Relaxed structures from a DFT study of CH4 adsorbed on Mo(110), with half a layer of O in threefold hollows (2×1)

They can include metastable forms and reference structures, such as a clean host or a free molecule. Learned potentials proposed many of the starting structures, and made any amorphous part.

A slab (CH4Mo64O8), relaxed in r2SCAN+rVV10 with the first 32 atoms held:
77
Lattice="10.8912 0 0 -3.6304 10.2683 0 0 0 25" pbc="T T F"
Mo 0.908 1.284 5
Mo 3.63 1.284 5
Mo 6.353 1.284 5
Mo 9.076 1.284 5
Mo 0 3.851 5
Mo 2.723 3.851 5
Mo 5.446 3.851 5
Mo 8.168 3.851 5
Mo -0.908 6.418 5
Mo 1.815 6.418 5
Mo 4.538 6.418 5
Mo 7.261 6.418 5
Mo -1.815 8.985 5
Mo 0.908 8.985 5
Mo 3.63 8.985 5
Mo 6.353 8.985 5
Mo 0 0 7.223
Mo 2.723 0 7.223
Mo 5.446 0 7.223
Mo 8.168 0 7.223
Mo -0.908 2.567 7.223
Mo 1.815 2.567 7.223
Mo 4.538 2.567 7.223
Mo 7.261 2.567 7.223
Mo -1.815 5.134 7.223
Mo 0.908 5.134 7.223
Mo 3.63 5.134 7.223
Mo 6.353 5.134 7.223
Mo -2.723 7.701 7.223
Mo 0 7.701 7.223
Mo 2.723 7.701 7.223
Mo 5.446 7.701 7.223
Mo 3.611 1.298 9.43
Mo 9.057 1.298 9.431
Mo 2.704 3.865 9.431
Mo 8.149 3.865 9.431
Mo 1.796 6.432 9.431
Mo 7.242 6.432 9.43
Mo 0.888 9 9.43
Mo 6.334 8.999 9.43
Mo 0.902 1.291 9.484
Mo 6.347 1.291 9.485
Mo -0.005 3.859 9.485
Mo 5.44 3.859 9.485
Mo -0.913 6.425 9.484
Mo 4.532 6.425 9.485
Mo -1.821 8.993 9.484
Mo 3.625 8.992 9.485
Mo 5.336 0.081 11.632
Mo 10.781 0.081 11.631
Mo 4.429 2.646 11.632
Mo 9.873 2.646 11.632
Mo 3.521 5.214 11.633
Mo 8.965 5.214 11.631
Mo 2.613 7.783 11.629
Mo 8.059 7.782 11.63
Mo 1.834 2.537 11.697
Mo 7.279 2.538 11.7
Mo 0.925 5.106 11.697
Mo 6.374 5.104 11.698
Mo 0.018 7.673 11.697
Mo 5.465 7.673 11.697
Mo -0.889 10.239 11.699
Mo 4.556 10.239 11.7
O 1.303 0.915 12.811
O 6.748 0.914 12.812
O 0.396 3.481 12.809
O 5.84 3.482 12.812
O -0.513 6.051 12.811
O 4.94 6.051 12.809
O -1.42 8.616 12.811
O 4.026 8.615 12.812
H 2.687 4.752 14.655
H 1.288 5.844 14.835
H 2.951 6.502 14.847
C 2.32 5.662 15.134
H 2.363 5.529 16.214

A slab (CH4Mo64O8), relaxed in r2SCAN+rVV10 with the first 32 atoms held:
77
Lattice="10.8912 0 0 -3.6304 10.2683 0 0 0 25" pbc="T T F"
Mo 0.908 1.284 5
Mo 3.63 1.284 5
Mo 6.353 1.284 5
Mo 9.076 1.284 5
Mo 0 3.851 5
Mo 2.723 3.851 5
Mo 5.446 3.851 5
Mo 8.168 3.851 5
Mo -0.908 6.418 5
Mo 1.815 6.418 5
Mo 4.538 6.418 5
Mo 7.261 6.418 5
Mo -1.815 8.985 5
Mo 0.908 8.985 5
Mo 3.63 8.985 5
Mo 6.353 8.985 5
Mo 0 0 7.223
Mo 2.723 0 7.223
Mo 5.446 0 7.223
Mo 8.168 0 7.223
Mo -0.908 2.567 7.223
Mo 1.815 2.567 7.223
Mo 4.538 2.567 7.223
Mo 7.261 2.567 7.223
Mo -1.815 5.134 7.223
Mo 0.908 5.134 7.223
Mo 3.63 5.134 7.223
Mo 6.353 5.134 7.223
Mo -2.723 7.701 7.223
Mo 0 7.701 7.223
Mo 2.723 7.701 7.223
Mo 5.446 7.701 7.223
Mo 3.611 1.298 9.431
Mo 9.057 1.298 9.43
Mo 2.704 3.864 9.431
Mo 8.15 3.865 9.431
Mo 1.796 6.432 9.43
Mo 7.242 6.432 9.43
Mo 0.888 8.999 9.43
Mo 6.334 9 9.43
Mo 0.902 1.291 9.485
Mo 6.348 1.291 9.484
Mo -0.006 3.859 9.485
Mo 5.441 3.858 9.485
Mo -0.914 6.425 9.485
Mo 4.533 6.425 9.484
Mo -1.821 8.992 9.485
Mo 3.624 8.992 9.484
Mo 5.336 0.08 11.631
Mo 10.781 0.082 11.631
Mo 4.428 2.646 11.632
Mo 9.875 2.646 11.631
Mo 3.519 5.214 11.632
Mo 8.966 5.214 11.634
Mo 2.614 7.782 11.63
Mo 8.059 7.782 11.628
Mo 1.833 2.538 11.7
Mo 7.279 2.537 11.697
Mo 0.928 5.104 11.698
Mo 6.37 5.106 11.696
Mo 0.02 7.673 11.697
Mo 5.464 7.672 11.698
Mo -0.889 10.239 11.699
Mo 4.557 10.239 11.699
O 1.303 0.914 12.812
O 6.749 0.914 12.81
O 0.393 3.482 12.812
O 5.843 3.481 12.809
O 4.933 6.05 12.811
O -0.504 6.052 12.809
O -1.42 8.614 12.812
O 4.026 8.616 12.81
H 8.281 4.655 14.629
H 8.348 6.426 14.801
H 6.774 5.58 14.868
C 7.832 5.521 15.12
H 7.941 5.405 16.197

A slab (CH4Mo64O8), relaxed in r2SCAN+rVV10 with the first 32 atoms held:
77
Lattice="10.8912 0 0 -3.6304 10.2683 0 0 0 25" pbc="T T F"
Mo 0.908 1.284 5
Mo 3.63 1.284 5
Mo 6.353 1.284 5
Mo 9.076 1.284 5
Mo 0 3.851 5
Mo 2.723 3.851 5
Mo 5.446 3.851 5
Mo 8.168 3.851 5
Mo -0.908 6.418 5
Mo 1.815 6.418 5
Mo 4.538 6.418 5
Mo 7.261 6.418 5
Mo -1.815 8.985 5
Mo 0.908 8.985 5
Mo 3.63 8.985 5
Mo 6.353 8.985 5
Mo 0 0 7.223
Mo 2.723 0 7.223
Mo 5.446 0 7.223
Mo 8.168 0 7.223
Mo -0.908 2.567 7.223
Mo 1.815 2.567 7.223
Mo 4.538 2.567 7.223
Mo 7.261 2.567 7.223
Mo -1.815 5.134 7.223
Mo 0.908 5.134 7.223
Mo 3.63 5.134 7.223
Mo 6.353 5.134 7.223
Mo -2.723 7.701 7.223
Mo 0 7.701 7.223
Mo 2.723 7.701 7.223
Mo 5.446 7.701 7.223
Mo 3.612 1.297 9.43
Mo 9.057 1.298 9.431
Mo 2.704 3.865 9.43
Mo 8.149 3.865 9.431
Mo 1.797 6.432 9.431
Mo 7.242 6.432 9.431
Mo 0.889 8.999 9.43
Mo 6.334 9 9.43
Mo 0.903 1.292 9.485
Mo 6.347 1.291 9.485
Mo -0.006 3.858 9.484
Mo 5.44 3.859 9.484
Mo -0.913 6.426 9.484
Mo 4.532 6.425 9.486
Mo -1.821 8.992 9.484
Mo 3.625 8.993 9.484
Mo 5.337 0.08 11.632
Mo 10.782 0.08 11.632
Mo 4.429 2.646 11.627
Mo 9.873 2.647 11.631
Mo 3.519 5.213 11.635
Mo 8.965 5.215 11.631
Mo 2.614 7.783 11.63
Mo 8.06 7.782 11.631
Mo 1.834 2.538 11.695
Mo 7.28 2.538 11.699
Mo 0.924 5.105 11.695
Mo 6.372 5.105 11.698
Mo 0.02 7.672 11.699
Mo 5.465 7.673 11.698
Mo -0.889 10.239 11.698
Mo 4.557 10.24 11.699
O 1.305 0.916 12.811
O 6.748 0.915 12.812
O 0.395 3.482 12.808
O 5.842 3.482 12.812
O -0.512 6.049 12.811
O 4.937 6.053 12.81
O -1.419 8.617 12.811
O 4.026 8.616 12.811
H 2.463 4.849 14.721
H 4.016 3.972 14.775
H 2.47 3.077 14.869
C 2.991 3.993 15.145
H 3.004 4.088 16.23

A slab (CH4Mo64O8), relaxed in r2SCAN+rVV10 with the first 32 atoms held:
77
Lattice="10.8912 0 0 -3.6304 10.2683 0 0 0 25" pbc="T T F"
Mo 0.908 1.284 5
Mo 3.63 1.284 5
Mo 6.353 1.284 5
Mo 9.076 1.284 5
Mo 0 3.851 5
Mo 2.723 3.851 5
Mo 5.446 3.851 5
Mo 8.168 3.851 5
Mo -0.908 6.418 5
Mo 1.815 6.418 5
Mo 4.538 6.418 5
Mo 7.261 6.418 5
Mo -1.815 8.985 5
Mo 0.908 8.985 5
Mo 3.63 8.985 5
Mo 6.353 8.985 5
Mo 0 0 7.223
Mo 2.723 0 7.223
Mo 5.446 0 7.223
Mo 8.168 0 7.223
Mo -0.908 2.567 7.223
Mo 1.815 2.567 7.223
Mo 4.538 2.567 7.223
Mo 7.261 2.567 7.223
Mo -1.815 5.134 7.223
Mo 0.908 5.134 7.223
Mo 3.63 5.134 7.223
Mo 6.353 5.134 7.223
Mo -2.723 7.701 7.223
Mo 0 7.701 7.223
Mo 2.723 7.701 7.223
Mo 5.446 7.701 7.223
Mo 3.611 1.298 9.431
Mo 9.057 1.298 9.431
Mo 2.704 3.865 9.43
Mo 8.149 3.865 9.431
Mo 1.796 6.432 9.431
Mo 7.242 6.432 9.431
Mo 0.888 8.999 9.431
Mo 6.334 8.999 9.431
Mo 0.903 1.292 9.485
Mo 6.347 1.291 9.485
Mo -0.005 3.858 9.483
Mo 5.44 3.858 9.485
Mo -0.913 6.426 9.484
Mo 4.532 6.425 9.486
Mo -1.821 8.992 9.484
Mo 3.625 8.993 9.484
Mo 5.337 0.079 11.633
Mo 10.781 0.08 11.632
Mo 4.429 2.647 11.628
Mo 9.873 2.646 11.632
Mo 3.519 5.213 11.634
Mo 8.966 5.215 11.631
Mo 2.613 7.783 11.631
Mo 8.059 7.782 11.631
Mo 1.834 2.538 11.696
Mo 7.281 2.537 11.699
Mo 0.924 5.105 11.696
Mo 6.372 5.105 11.698
Mo 0.019 7.672 11.699
Mo 5.465 7.672 11.699
Mo -0.889 10.239 11.698
Mo 4.557 10.239 11.699
O 1.305 0.915 12.811
O 6.748 0.915 12.812
O 0.395 3.482 12.809
O 5.845 3.481 12.811
O -0.513 6.048 12.81
O 4.934 6.05 12.811
O -1.419 8.616 12.811
O 4.026 8.616 12.812
H 2.574 2.84 14.816
H 4.033 3.873 14.773
H 2.409 4.61 14.821
C 3.02 3.774 15.16
H 3.05 3.772 16.249

A slab (CH4Mo64O8), relaxed in rev-vdW-DF2 with the first 32 atoms held:
77
Lattice="10.9054 0 0 -3.6351 10.2817 0 0 0 25.0325" pbc="T T F"
Mo 0.909 1.286 5.006
Mo 3.635 1.286 5.006
Mo 6.361 1.286 5.006
Mo 9.088 1.286 5.006
Mo 0 3.856 5.006
Mo 2.727 3.856 5.006
Mo 5.453 3.856 5.006
Mo 8.179 3.856 5.006
Mo -0.909 6.426 5.006
Mo 1.817 6.426 5.006
Mo 4.544 6.426 5.006
Mo 7.27 6.426 5.006
Mo -1.817 8.997 5.006
Mo 0.909 8.997 5.006
Mo 3.635 8.997 5.006
Mo 6.361 8.997 5.006
Mo 0 0 7.232
Mo 2.727 0 7.232
Mo 5.453 0 7.232
Mo 8.179 0 7.232
Mo -0.909 2.57 7.232
Mo 1.817 2.57 7.232
Mo 4.544 2.57 7.232
Mo 7.27 2.57 7.232
Mo -1.817 5.141 7.232
Mo 0.909 5.141 7.232
Mo 3.635 5.141 7.232
Mo 6.361 5.141 7.232
Mo -2.727 7.711 7.232
Mo 0 7.711 7.232
Mo 2.727 7.711 7.232
Mo 5.453 7.711 7.232
Mo 3.615 1.301 9.441
Mo 9.067 1.301 9.442
Mo 2.706 3.871 9.441
Mo 8.159 3.871 9.441
Mo 1.797 6.442 9.441
Mo 7.25 6.441 9.441
Mo 0.888 9.012 9.441
Mo 6.341 9.012 9.441
Mo 0.902 1.293 9.496
Mo 6.354 1.294 9.497
Mo -0.006 3.864 9.497
Mo 5.446 3.864 9.497
Mo -0.916 6.434 9.496
Mo 4.537 6.434 9.496
Mo -1.825 9.005 9.496
Mo 3.628 9.004 9.497
Mo 5.34 0.088 11.647
Mo 10.792 0.087 11.646
Mo 4.431 2.657 11.647
Mo 9.883 2.657 11.647
Mo 3.522 5.227 11.645
Mo 8.974 5.228 11.647
Mo 2.612 7.799 11.645
Mo 8.066 7.799 11.646
Mo 1.828 2.549 11.708
Mo 7.28 2.549 11.709
Mo 0.918 5.12 11.706
Mo 6.373 5.119 11.708
Mo 0.009 7.69 11.706
Mo 5.463 7.69 11.707
Mo -0.898 10.26 11.708
Mo 4.554 10.26 11.709
O 1.308 0.921 12.835
O 6.761 0.921 12.835
O 0.4 3.492 12.834
O 5.851 3.491 12.835
O -0.51 6.063 12.833
O 4.946 6.062 12.833
O -1.418 8.632 12.834
O 4.035 8.632 12.835
H 2.407 5.024 14.867
H 1.216 6.353 15.039
H 2.977 6.724 14.951
C 2.223 6.012 15.312
H 2.296 5.929 16.403

A slab (CH4Mo64O8), relaxed in vdW-DF2 with the first 32 atoms held:
77
Lattice="11.1831 0 0 -3.7277 10.5435 0 0 0 25.67" pbc="T T F"
Mo 0.932 1.318 5.134
Mo 3.727 1.318 5.134
Mo 6.523 1.318 5.134
Mo 9.319 1.318 5.134
Mo 0 3.954 5.134
Mo 2.796 3.954 5.134
Mo 5.592 3.954 5.134
Mo 8.387 3.954 5.134
Mo -0.932 6.59 5.134
Mo 1.864 6.59 5.134
Mo 4.66 6.59 5.134
Mo 7.456 6.59 5.134
Mo -1.864 9.226 5.134
Mo 0.932 9.226 5.134
Mo 3.727 9.226 5.134
Mo 6.523 9.226 5.134
Mo 0 0 7.417
Mo 2.796 0 7.417
Mo 5.592 0 7.417
Mo 8.387 0 7.417
Mo -0.932 2.636 7.417
Mo 1.864 2.636 7.417
Mo 4.66 2.636 7.417
Mo 7.456 2.636 7.417
Mo -1.864 5.272 7.417
Mo 0.932 5.272 7.417
Mo 3.727 5.272 7.417
Mo 6.523 5.272 7.417
Mo -2.796 7.907 7.417
Mo 0 7.907 7.417
Mo 2.796 7.907 7.417
Mo 5.592 7.907 7.417
Mo 0.929 1.326 9.74
Mo 3.707 1.334 9.682
Mo 6.52 1.326 9.74
Mo 9.298 1.335 9.683
Mo -0.003 3.962 9.74
Mo 2.775 3.969 9.682
Mo 5.588 3.962 9.74
Mo 8.366 3.97 9.683
Mo -0.935 6.598 9.739
Mo 1.843 6.606 9.681
Mo 4.657 6.598 9.739
Mo 7.434 6.606 9.683
Mo -1.867 9.234 9.74
Mo 0.911 9.242 9.682
Mo 3.724 9.233 9.74
Mo 6.502 9.242 9.683
Mo 5.461 0.087 11.944
Mo 11.052 0.087 11.945
Mo 4.529 2.722 11.946
Mo 10.12 2.722 11.946
Mo 3.597 5.357 11.941
Mo 9.188 5.359 11.946
Mo 2.664 7.995 11.943
Mo 8.256 7.994 11.945
Mo 1.896 2.598 12.013
Mo 7.488 2.599 12.014
Mo 0.964 5.234 12.009
Mo 6.556 5.235 12.014
Mo 0.031 7.871 12.01
Mo 5.623 7.87 12.014
Mo -0.9 10.506 12.013
Mo 4.692 10.507 12.013
O 1.34 0.929 13.132
O 6.931 0.929 13.132
O 0.409 3.566 13.131
O 5.999 3.565 13.133
O -0.521 6.202 13.132
O 5.066 6.2 13.132
O -1.456 8.836 13.131
O 4.136 8.838 13.131
H 3.046 6.11 15.421
H 1.281 6.392 15.407
H 2.415 7.771 15.412
C 2.241 6.757 15.773
H 2.233 6.76 16.863
